Relaxed structures from a DFT study of these cases:
- an O vacancy near the interface of amorphous HfO2 on amorphous InGa3Zn2O8
- an O vacancy with added F near the interface of amorphous HfO2 on amorphous InGa3Zn2O8

They can include metastable forms and reference structures, such as a clean host or a free molecule. Learned potentials proposed many of the starting structures, and made any amorphous part.

A periodic cell (FGa30Hf40In10O159Zn20, charge +1), relaxed in r2SCAN:
260
Lattice="11 0 0 0 11 0 0 0 25.96" pbc="T T T"
O 6.291 8.403 0.003
Ga 0.872 4.857 0.19
O 0.64 1.34 0.378
Ga 1.813 9.371 0.551
O 4.52 5.749 0.723
O 4.281 10.987 0.658
O 0.505 8.091 0.841
O 10.281 5.845 0.941
O 3.444 8.46 0.906
Zn 4.775 1.885 0.99
In 9.751 2.436 1.098
O 7.709 9.962 1.317
Zn 7.295 0.849 1.723
O 1.834 5.514 1.677
O 7.177 5.86 1.711
Zn 7.077 7.972 1.786
In 9.797 9.799 1.83
O 1.052 10.375 1.944
Ga 1.412 1.292 2.136
O 6.229 2.61 2.135
Zn 5.718 4.566 2.079
Ga 4.499 9.77 2.093
O 3.164 2.023 2.181
Ga 0.51 6.778 2.272
O 9.021 7.772 2.34
O 0.597 3.031 2.388
O 9.347 0.853 2.47
O 8.9 3.722 2.547
Ga 8.894 5.609 2.528
In 3.472 6.758 2.459
Zn 2.63 3.836 2.701
O 5.228 8.07 2.856
O 5.775 0.046 2.98
O 1.718 7.853 3.157
O 4.246 4.885 3.369
O 3.35 10.159 3.486
Zn 7.56 2.862 3.62
O 10.591 5.795 3.557
Zn 4.062 1.004 3.704
Ga 1.512 9.658 3.736
Ga 0.165 4.066 3.892
O 10.311 9.623 3.986
O 1.175 0.746 4.073
O 8.175 6.027 4.295
In 10.083 0.78 4.503
In 9.056 7.931 4.494
Ga 6.742 10.623 4.467
O 1.9 4.264 4.569
Ga 5.445 7.852 4.712
O 7.095 8.858 4.692
O 8.018 0.942 4.939
O 3.476 6.877 4.866
O 10.232 2.951 5.023
O 6.612 3.524 5.106
Ga 3.478 5.026 5.164
O 3.685 1.967 5.263
Ga 7.213 5.162 5.552
O 1.623 9.303 5.599
O 5.886 6.401 5.717
O 5.862 0.204 5.979
In 1.912 1.229 6.016
Ga 2.753 7.996 6.115
Zn 5.068 2.874 6.174
O 4.57 8.656 6.351
O 9.724 7.876 6.462
O 10.811 0.302 6.553
Zn 0.005 9.293 6.666
Ga 7.441 1.076 6.763
Ga 10.434 3.368 6.795
O 4.08 4.502 6.848
Ga 4.737 10.344 7.118
O 1.052 2.636 7.308
O 10.519 5.117 7.28
O 7.92 5.157 7.284
O 3.035 0.001 7.395
Zn 5.64 7.191 7.416
O 6.298 2.283 7.582
O 9.079 2.284 7.562
Ga 9.111 6.579 7.615
O 2.037 7.379 7.694
O 8.296 10.721 7.785
Ga 9.915 0.597 8.19
Zn 0.932 5.832 8.244
O 7.39 7.604 8.24
O 0.388 9.776 8.649
O 5.761 10.359 8.637
In 7.683 3.562 8.671
Ga 4.204 4.62 8.779
O 4.546 6.607 8.901
Ga 7.438 9.379 8.857
Ga 2.188 10.3 8.88
Zn 1.76 2.617 9.017
Zn 5.446 1.493 9.191
O 3.762 2.826 9.161
O 10.188 6.855 9.209
Ga 2.841 7.349 9.431
O 6.008 4.564 9.617
O 2.361 5.418 9.583
O 3.449 9.135 9.553
O 1.944 0.734 9.963
O 9.912 0.968 10.021
Ga 10.711 8.64 9.989
O 7.174 1.99 10.073
O 8.941 9.285 10.127
In 6.334 6.594 10.181
O 8.847 4.117 10.461
O 6.421 8.78 10.498
O 1.327 7.786 10.587
Ga 9.555 5.828 10.678
Ga 4.858 9.845 10.651
O 4.833 0.67 10.815
O 1.124 3.1 10.762
Ga 8.314 0.879 10.985
Zn 0.479 0.396 11.119
In 3.286 1.957 11.213
O 8.151 6.809 11.21
Ga 1.835 4.775 11.381
Zn 7.193 3.413 11.531
O 3.51 3.985 11.711
O 10.981 5.283 11.683
Ga 7.96 8.733 11.688
O 0.081 9.56 11.849
O 5.151 6.584 11.905
In 10.257 3.108 12.016
O 7.706 10.622 12.19
O 4.469 9.291 12.356
O 8.331 2.042 12.49
Ga 4.727 4.981 12.549
Ga 1.111 7.989 12.474
O 10.938 1.232 12.791
O 2.11 6.285 12.822
O 2.77 0.917 12.938
O 6.148 3.892 13.01
Zn 5.678 8.015 13.175
O 1.248 3.658 13.36
O 10.56 7.356 13.388
O 7.581 8.232 13.407
Zn 10.408 10.364 13.463
Zn 3.407 10.18 13.573
O 9.664 4.187 13.796
Hf 0.246 5.477 13.86
Hf 7.449 0.694 14.019
O 2.036 8.592 14.049
Hf 1.476 1.862 14.123
O 4.344 5.26 14.409
Zn 8.895 7.377 14.546
Hf 3.146 6.93 14.702
O 8.924 10.635 14.7
F 5.524 2.016 14.825
O 4.901 7.938 14.963
Hf 5.789 4.078 15.078
O 0.515 10.886 15.081
O 6.081 10.672 15.217
O 8.308 2.102 15.31
O 1.658 5.651 15.367
O 7.366 5.099 15.546
O 3.237 10.448 15.474
O 2.888 2.236 15.591
O 10.079 5.914 15.612
O 0.162 2.33 15.68
Hf 9.196 4.026 15.815
Hf 9.854 0.88 16.103
O 7.938 7.886 16.174
Hf 1.503 9.47 16.164
Hf 4.47 0.756 16.326
Hf 6.15 8.881 16.371
O 2.644 7.678 16.598
O 10.935 8.116 16.705
O 5.406 4.005 17.024
O 10.963 4.149 17.109
Hf 0.676 6.229 17.075
Hf 1.769 2.994 17.171
O 10.082 10.416 17.491
O 5.969 1.27 17.621
O 5.47 7.313 17.592
O 8.427 4.328 17.69
O 4.804 9.914 17.657
Hf 6.862 5.695 17.8
Hf 9.095 8.533 17.766
O 9.47 1.885 17.866
O 7.419 9.723 17.908
O 2.118 10.143 17.881
O 3.481 1.897 17.963
O 2.191 4.827 18.018
Hf 3.645 8.145 18.415
O 0.989 1.752 18.527
O 8.224 6.888 18.705
Hf 5.283 2.897 18.797
Hf 10.024 3.695 18.924
O 10.744 5.809 18.912
O 1.645 7.563 18.987
Hf 10.117 0.477 19.233
Hf 6.473 0.051 19.256
Hf 2.692 0.508 19.373
O 6.058 4.843 19.392
O 10.118 8.474 19.552
O 3.821 6.513 19.658
O 6.938 2.154 19.799
Hf 1.781 5.657 19.911
O 4.663 0.962 20.006
O 3.325 9.478 20.048
O 8.403 10.857 20.116
O 0.788 10.812 20.2
O 0.724 3.926 20.301
O 8.82 4.571 20.258
O 4.214 3.474 20.438
O 9.861 2.125 20.458
Hf 9.46 6.529 20.465
Hf 0.928 8.793 20.534
O 6.168 9.794 20.916
O 2.368 1.657 21.118
Hf 4.74 5.369 21.165
Hf 7.62 3.287 21.323
O 0.404 6.814 21.277
O 8.061 7.716 21.325
Hf 0.555 2.333 21.545
O 2.66 5.608 21.731
Hf 8.12 9.66 21.813
Hf 4.394 9.075 21.859
O 10.285 9.48 21.943
Hf 4.221 2.048 22.015
O 6.633 4.931 21.972
O 5.305 7.213 22.006
O 2.307 8.455 22.108
O 6.236 2.162 22.509
O 9.135 5.728 22.47
O 4.229 10.989 22.514
O 4.248 4.002 22.902
O 8.718 2.831 22.951
Hf 7.24 6.701 22.953
O 0.481 3.509 23.131
Hf 1.648 6.784 23.076
O 0.438 0.957 23.224
O 7.202 8.736 23.483
O 8.684 10.784 23.489
Hf 10.68 10.172 23.756
Hf 9.657 4.407 23.891
O 3.175 1.734 24.014
O 0.356 8.223 23.97
O 4.282 8.94 24.005
Hf 7.109 2.213 24.423
O 3.112 6.376 24.397
O 0.323 5.806 24.507
O 5.802 5.984 24.459
Hf 3.927 10.876 24.556
O 6.073 0.324 24.688
Hf 1.275 2.194 24.67
O 8.484 6.596 24.732
Hf 4.149 4.496 24.795
O 1.919 10.308 24.947
O 8.026 3.95 25.063
Hf 7.504 9.974 25.153
O 5.425 3.01 25.406
Hf 10.203 7.37 25.393
Hf 4.637 7.474 25.358
O 10.677 3.505 25.528
O 2.335 3.837 25.472
O 9.609 9.426 25.496
Zn 7.202 5.508 25.811
O 8.216 1.286 25.886

A periodic cell (FGa30Hf40In10O159Zn20, charge +1), relaxed in r2SCAN:
260
Lattice="11 0 0 0 11 0 0 0 25.96" pbc="T T T"
O 6.306 8.408 -0.001
Ga 0.866 4.867 0.202
O 0.633 1.341 0.372
Ga 1.819 9.366 0.55
O 4.525 5.755 0.719
O 4.285 10.989 0.654
O 0.549 8.054 0.809
O 3.457 8.466 0.903
Zn 4.768 1.889 0.986
O 10.273 5.851 0.951
In 9.735 2.444 1.092
O 7.702 9.971 1.325
Zn 7.284 0.857 1.727
O 1.834 5.513 1.689
O 7.176 5.872 1.716
Zn 7.08 7.98 1.79
In 9.788 9.819 1.836
O 1.034 10.368 1.933
Ga 1.401 1.294 2.13
O 6.225 2.608 2.139
Zn 5.729 4.566 2.096
Ga 4.5 9.772 2.092
O 3.156 2.023 2.171
Ga 0.507 6.781 2.274
O 9.036 7.788 2.332
O 0.589 3.034 2.383
O 9.34 0.867 2.47
O 8.888 3.723 2.546
Ga 8.895 5.607 2.526
In 3.472 6.763 2.458
Zn 2.629 3.835 2.698
O 5.229 8.073 2.857
O 5.769 0.046 2.983
O 1.712 7.861 3.154
O 4.245 4.884 3.364
O 3.341 10.168 3.473
Zn 7.564 2.851 3.629
O 10.588 5.797 3.562
Zn 4.061 1.01 3.696
Ga 1.506 9.664 3.733
Ga 0.166 4.069 3.89
O 10.308 9.634 3.99
O 1.171 0.751 4.063
O 8.169 6.035 4.287
In 10.081 0.787 4.505
In 9.062 7.933 4.49
Ga 6.739 10.623 4.468
O 1.9 4.26 4.567
Ga 5.452 7.851 4.712
O 7.1 8.859 4.686
O 8.011 0.949 4.934
O 3.478 6.876 4.853
O 10.227 2.954 5.017
O 6.608 3.53 5.102
O 3.689 1.983 5.248
Ga 3.48 5.025 5.159
Ga 7.217 5.164 5.55
O 1.627 9.306 5.594
O 5.886 6.4 5.718
O 5.861 0.199 5.982
In 1.916 1.248 6.003
Ga 2.755 7.994 6.102
Zn 5.07 2.878 6.176
O 4.571 8.653 6.347
O 10.816 0.306 6.547
O 9.735 7.871 6.454
Zn 0.006 9.294 6.655
Ga 7.439 1.075 6.762
Ga 10.425 3.368 6.79
O 4.078 4.505 6.844
Ga 4.735 10.339 7.119
O 1.049 2.645 7.299
O 7.929 5.148 7.277
O 10.518 5.117 7.269
O 3.039 0.018 7.375
Zn 5.645 7.187 7.42
O 6.295 2.278 7.582
O 9.074 2.279 7.556
Ga 9.114 6.577 7.611
O 2.039 7.364 7.674
O 8.298 10.713 7.771
Ga 9.913 0.592 8.181
Zn 0.937 5.823 8.227
O 7.409 7.598 8.216
O 0.387 9.768 8.637
O 5.766 10.347 8.638
In 7.682 3.559 8.673
Ga 4.202 4.621 8.776
Ga 7.458 9.364 8.844
O 4.552 6.612 8.909
Ga 2.181 10.31 8.851
Zn 1.753 2.622 9.008
O 3.76 2.824 9.149
Zn 5.442 1.505 9.201
O 10.204 6.852 9.203
Ga 2.841 7.351 9.41
O 3.449 9.137 9.486
O 6.005 4.558 9.595
O 2.366 5.415 9.566
O 1.939 0.736 9.942
O 9.909 0.964 10.007
Ga 10.723 8.632 9.985
O 7.17 1.99 10.076
O 8.954 9.286 10.12
In 6.34 6.569 10.192
O 8.849 4.121 10.457
O 6.435 8.753 10.471
O 1.347 7.784 10.584
Ga 4.873 9.829 10.573
Ga 9.572 5.826 10.676
O 4.811 0.649 10.807
O 1.142 3.101 10.764
Ga 8.316 0.878 10.984
Zn 0.478 0.388 11.095
In 3.278 1.968 11.196
O 8.167 6.809 11.194
Ga 1.854 4.787 11.369
Zn 7.22 3.401 11.557
O 3.522 3.99 11.694
O 0.001 5.274 11.676
Ga 7.965 8.735 11.672
O 0.096 9.556 11.841
O 5.211 6.51 11.943
In 10.268 3.108 12.011
O 7.671 10.623 12.173
O 4.44 9.194 12.252
O 8.373 2.037 12.476
Ga 1.126 7.984 12.473
Ga 4.748 4.921 12.594
O 10.949 1.222 12.766
O 2.131 6.276 12.819
O 2.772 0.958 12.931
O 6.131 3.775 13.039
Zn 5.691 7.994 13.154
O 1.254 3.652 13.388
O 10.563 7.342 13.352
O 7.594 8.229 13.386
Zn 3.509 10.238 13.421
Zn 10.39 10.37 13.435
O 9.665 4.208 13.78
Hf 0.263 5.479 13.862
Hf 7.401 0.669 14.031
Hf 1.439 1.842 14.126
O 2.018 8.55 14.075
O 4.345 5.18 14.446
Zn 8.916 7.381 14.517
Hf 3.18 6.905 14.701
O 8.928 10.648 14.674
F 5.407 1.941 14.947
O 4.946 7.875 14.945
Hf 5.794 3.978 15.118
O 0.515 10.899 15.059
O 6.143 10.579 15.179
O 8.241 2.102 15.316
O 3.337 10.364 15.283
O 1.674 5.668 15.381
O 7.362 5.047 15.544
O 0.057 2.354 15.643
O 10.091 5.929 15.609
O 2.769 2.102 15.685
Hf 9.205 4.018 15.793
Hf 9.809 0.88 16.098
O 7.991 7.909 16.147
Hf 1.596 9.517 16.058
Hf 6.187 8.867 16.328
Hf 4.208 0.637 16.534
O 2.707 7.716 16.605
O 0.009 8.175 16.695
O 5.425 4.018 17.07
O 10.964 4.171 17.1
Hf 0.684 6.267 17.071
Hf 1.726 3.026 17.205
O 10.087 10.435 17.502
O 5.849 1.218 17.637
O 5.51 7.244 17.574
O 2.347 10.63 17.569
O 8.454 4.318 17.684
O 4.824 9.796 17.663
Hf 6.875 5.652 17.814
Hf 9.116 8.543 17.753
O 9.422 1.883 17.868
O 7.433 9.72 17.905
O 2.188 4.864 18.023
O 3.435 2.045 18.078
Hf 3.733 8.047 18.41
O 0.893 1.877 18.598
O 8.24 6.889 18.686
Hf 5.276 2.898 18.816
Hf 10.034 3.692 18.913
O 10.755 5.822 18.902
O 1.677 7.584 18.959
Hf 10.092 0.502 19.231
Hf 6.464 0.036 19.254
Hf 2.67 0.575 19.424
O 6.093 4.817 19.436
O 10.134 8.46 19.545
O 3.847 6.471 19.674
O 6.933 2.12 19.792
Hf 1.78 5.669 19.916
O 4.634 0.95 20.037
O 3.275 9.482 19.978
O 0.808 10.766 20.069
O 8.393 10.853 20.116
O 8.824 4.571 20.248
O 0.704 3.976 20.34
Hf 9.464 6.535 20.444
O 9.828 2.138 20.488
O 4.228 3.47 20.476
Hf 0.948 8.783 20.523
O 6.158 9.793 20.919
O 2.325 1.695 21.158
Hf 4.751 5.353 21.208
Hf 7.626 3.284 21.305
O 0.416 6.823 21.267
O 8.069 7.729 21.315
Hf 0.516 2.398 21.575
O 2.662 5.616 21.742
Hf 4.375 9.08 21.841
Hf 8.129 9.666 21.812
O 10.302 9.532 21.921
Hf 4.214 2.053 22.039
O 6.648 4.926 22
O 5.314 7.226 22.002
O 2.316 8.458 22.104
O 6.232 2.162 22.505
O 9.151 5.742 22.452
O 4.192 10.986 22.506
O 4.248 4.012 22.927
Hf 7.258 6.707 22.944
O 8.704 2.868 22.963
Hf 1.644 6.785 23.082
O 0.431 0.985 23.23
O 0.471 3.553 23.162
O 7.249 8.729 23.5
O 8.691 10.795 23.49
Hf 10.682 10.191 23.752
Hf 9.627 4.451 23.923
O 0.326 8.228 23.942
O 3.172 1.737 24.031
O 4.303 8.944 23.987
Hf 7.105 2.218 24.42
O 3.114 6.391 24.399
O 0.329 5.823 24.525
O 5.811 5.996 24.458
Hf 3.921 10.874 24.554
O 6.065 0.325 24.67
Hf 1.27 2.215 24.678
O 8.514 6.523 24.721
Hf 4.147 4.509 24.821
O 1.918 10.294 24.939
O 8.024 3.929 25.112
Hf 7.508 9.995 25.159
Hf 4.65 7.486 25.349
O 5.421 3.014 25.409
Hf 10.203 7.387 25.395
O 10.672 3.517 25.538
O 2.334 3.848 25.486
O 9.615 9.434 25.508
Zn 7.188 5.503 25.819
O 8.204 1.266 25.878

A periodic cell (FGa30Hf40In10O159Zn20, net moment 1 μB), relaxed in r2SCAN:
260
Lattice="11 0 0 0 11 0 0 0 25.96" pbc="T T T"
Ga 0.876 4.859 0.197
O 0.647 1.341 0.365
Ga 1.828 9.363 0.544
O 4.285 10.992 0.644
O 4.528 5.751 0.704
O 0.579 8.03 0.788
O 10.283 5.837 0.939
O 3.467 8.466 0.896
Zn 4.778 1.89 0.994
In 9.748 2.444 1.095
O 7.702 9.97 1.315
Zn 7.296 0.86 1.728
O 1.845 5.506 1.68
O 7.183 5.873 1.709
Zn 7.087 7.979 1.793
In 9.79 9.821 1.837
O 1.035 10.361 1.92
Ga 1.408 1.291 2.13
O 6.238 2.611 2.127
Zn 5.744 4.565 2.11
Ga 4.507 9.775 2.088
O 3.162 2.025 2.168
Ga 0.516 6.776 2.267
O 9.052 7.786 2.316
O 0.592 3.034 2.376
O 9.343 0.866 2.466
O 8.887 3.721 2.538
Ga 8.9 5.603 2.528
In 3.478 6.764 2.462
Zn 2.645 3.836 2.701
O 5.237 8.074 2.848
O 5.769 0.05 2.976
O 1.716 7.86 3.147
O 4.256 4.894 3.362
O 3.339 10.165 3.463
Zn 7.579 2.83 3.637
O 10.596 5.793 3.552
Zn 4.057 1.004 3.702
Ga 1.503 9.662 3.732
Ga 0.179 4.067 3.891
O 10.32 9.635 3.982
O 1.179 0.75 4.053
O 8.175 6.043 4.279
In 10.089 0.79 4.51
In 9.07 7.94 4.489
Ga 6.745 10.635 4.464
O 1.914 4.266 4.558
Ga 5.457 7.866 4.709
O 7.109 8.868 4.671
O 8.013 0.971 4.925
O 3.474 6.883 4.86
O 10.232 2.962 5.019
O 6.599 3.545 5.081
Ga 3.489 5.033 5.166
O 3.692 1.972 5.257
Ga 7.218 5.172 5.54
O 1.63 9.31 5.595
O 5.889 6.411 5.711
O 5.875 0.203 5.986
In 1.918 1.232 6.016
Ga 2.76 8.004 6.116
Zn 5.075 2.882 6.169
O 4.578 8.662 6.348
O 9.73 7.888 6.46
O 10.822 0.315 6.552
Zn 0.013 9.305 6.67
Ga 7.452 1.084 6.765
Ga 10.441 3.378 6.795
O 4.086 4.507 6.852
Ga 4.746 10.348 7.125
O 1.069 2.661 7.301
O 10.524 5.134 7.264
O 7.919 5.167 7.275
O 3.044 0.008 7.401
Zn 5.649 7.196 7.415
O 6.303 2.294 7.578
O 9.09 2.291 7.565
Ga 9.118 6.585 7.61
O 2.046 7.39 7.701
O 8.307 10.729 7.788
Ga 9.927 0.605 8.2
Zn 0.944 5.835 8.231
O 7.396 7.611 8.249
O 5.766 10.368 8.649
In 7.691 3.573 8.665
O 0.39 9.789 8.655
Ga 4.212 4.62 8.783
O 4.557 6.607 8.905
Ga 7.448 9.388 8.863
Ga 2.195 10.305 8.884
Zn 1.76 2.614 9.017
Zn 5.45 1.493 9.189
O 3.768 2.826 9.17
O 10.198 6.86 9.209
Ga 2.851 7.354 9.437
O 6.018 4.559 9.649
O 2.367 5.424 9.587
O 3.457 9.141 9.565
O 1.952 0.736 9.976
O 9.913 0.984 10.039
Ga 10.717 8.64 9.986
O 7.18 1.99 10.066
O 8.95 9.293 10.139
In 6.347 6.601 10.182
O 8.857 4.12 10.471
O 6.431 8.787 10.512
O 1.335 7.795 10.597
Ga 9.564 5.834 10.674
Ga 4.867 9.853 10.655
O 4.854 0.678 10.835
O 1.124 3.102 10.767
Ga 8.307 0.88 10.989
Zn 0.48 0.402 11.125
In 3.297 1.959 11.213
O 8.163 6.814 11.226
Ga 1.836 4.778 11.37
Zn 7.171 3.421 11.509
O 3.508 3.989 11.724
O 10.992 5.294 11.689
Ga 7.971 8.734 11.696
O 5.159 6.593 11.911
O 0.091 9.573 11.867
In 10.245 3.11 11.999
O 7.716 10.623 12.207
O 4.471 9.296 12.363
O 8.307 2.049 12.498
Ga 4.73 4.99 12.545
Ga 1.114 8.002 12.48
O 10.934 1.247 12.805
O 2.118 6.301 12.835
O 2.774 0.927 12.947
O 6.151 3.901 13.013
Zn 5.683 8.023 13.176
O 1.263 3.67 13.372
O 10.569 7.365 13.402
O 7.584 8.238 13.419
Zn 10.401 10.374 13.467
Zn 3.406 10.189 13.572
O 9.675 4.186 13.799
Hf 0.255 5.482 13.858
Hf 7.451 0.706 14.018
Hf 1.476 1.876 14.118
O 2.038 8.603 14.065
O 4.348 5.266 14.413
Zn 8.902 7.385 14.546
Hf 3.149 6.934 14.701
O 8.922 10.645 14.712
F 5.531 2.022 14.823
O 4.904 7.944 14.969
Hf 5.795 4.086 15.071
O 0.512 10.886 15.091
O 6.08 10.681 15.225
O 8.316 2.114 15.317
O 1.664 5.656 15.371
O 7.369 5.11 15.546
O 3.244 10.453 15.479
O 2.896 2.239 15.595
O 10.084 5.922 15.614
O 0.175 2.329 15.692
Hf 9.199 4.036 15.81
Hf 9.858 0.886 16.108
O 7.941 7.892 16.178
Hf 1.51 9.474 16.158
Hf 4.473 0.764 16.324
Hf 6.153 8.887 16.369
O 2.647 7.679 16.602
O 10.939 8.125 16.709
O 5.414 4.004 17.022
O 10.966 4.154 17.107
Hf 0.679 6.237 17.072
Hf 1.772 2.996 17.17
O 10.077 10.423 17.5
O 5.971 1.271 17.624
O 5.474 7.316 17.594
O 8.43 4.332 17.687
O 4.808 9.915 17.662
Hf 6.865 5.699 17.797
Hf 9.097 8.538 17.768
O 9.473 1.889 17.873
O 7.42 9.725 17.915
O 2.123 10.149 17.881
O 3.484 1.903 17.967
O 2.195 4.831 18.017
Hf 3.649 8.15 18.413
O 0.991 1.756 18.53
O 8.228 6.891 18.703
Hf 5.288 2.901 18.797
Hf 10.027 3.698 18.92
O 10.747 5.814 18.908
O 1.648 7.568 18.987
Hf 10.122 0.482 19.239
Hf 6.476 0.054 19.26
Hf 2.695 0.512 19.373
O 6.057 4.849 19.388
O 10.123 8.478 19.553
O 3.824 6.518 19.659
O 6.943 2.157 19.797
Hf 1.785 5.662 19.908
O 4.667 0.964 20.006
O 3.327 9.481 20.049
O 8.407 10.862 20.12
O 8.819 4.572 20.247
O 0.795 10.814 20.198
O 0.725 3.932 20.296
O 4.219 3.477 20.437
O 9.861 2.131 20.465
Hf 9.466 6.529 20.46
Hf 0.934 8.796 20.536
O 6.175 9.799 20.925
O 2.369 1.667 21.115
Hf 4.743 5.37 21.167
Hf 7.63 3.288 21.324
O 0.41 6.816 21.272
O 8.067 7.719 21.317
Hf 0.557 2.345 21.547
O 2.661 5.606 21.728
Hf 8.133 9.659 21.815
Hf 4.397 9.077 21.86
O 10.295 9.491 21.939
Hf 4.223 2.053 22.016
O 6.639 4.93 21.966
O 5.316 7.216 22.002
O 2.311 8.455 22.11
O 9.143 5.723 22.449
O 6.241 2.162 22.501
O 4.224 10.992 22.506
O 4.255 4.009 22.901
Hf 7.253 6.698 22.947
O 8.715 2.845 22.961
O 0.477 3.521 23.128
Hf 1.65 6.781 23.078
O 0.443 0.963 23.218
O 7.239 8.725 23.49
O 8.699 10.784 23.489
Hf 10.694 10.173 23.759
Hf 9.645 4.43 23.91
O 3.174 1.736 24.007
O 0.34 8.216 23.95
O 4.3 8.944 23.998
Hf 7.111 2.209 24.421
O 5.818 5.984 24.448
O 3.127 6.386 24.384
O 0.33 5.807 24.508
Hf 3.926 10.878 24.551
O 6.075 0.317 24.667
Hf 1.275 2.206 24.665
O 8.514 6.532 24.714
Hf 4.157 4.502 24.8
O 1.92 10.294 24.93
O 8.029 3.932 25.09
Hf 7.514 9.986 25.157
O 5.425 3.005 25.392
Hf 10.209 7.373 25.398
Hf 4.654 7.476 25.357
O 10.681 3.506 25.523
O 2.339 3.845 25.462
O 9.623 9.422 25.503
Zn 7.197 5.499 25.816
O 8.218 1.264 25.869
O 6.318 8.394 25.948
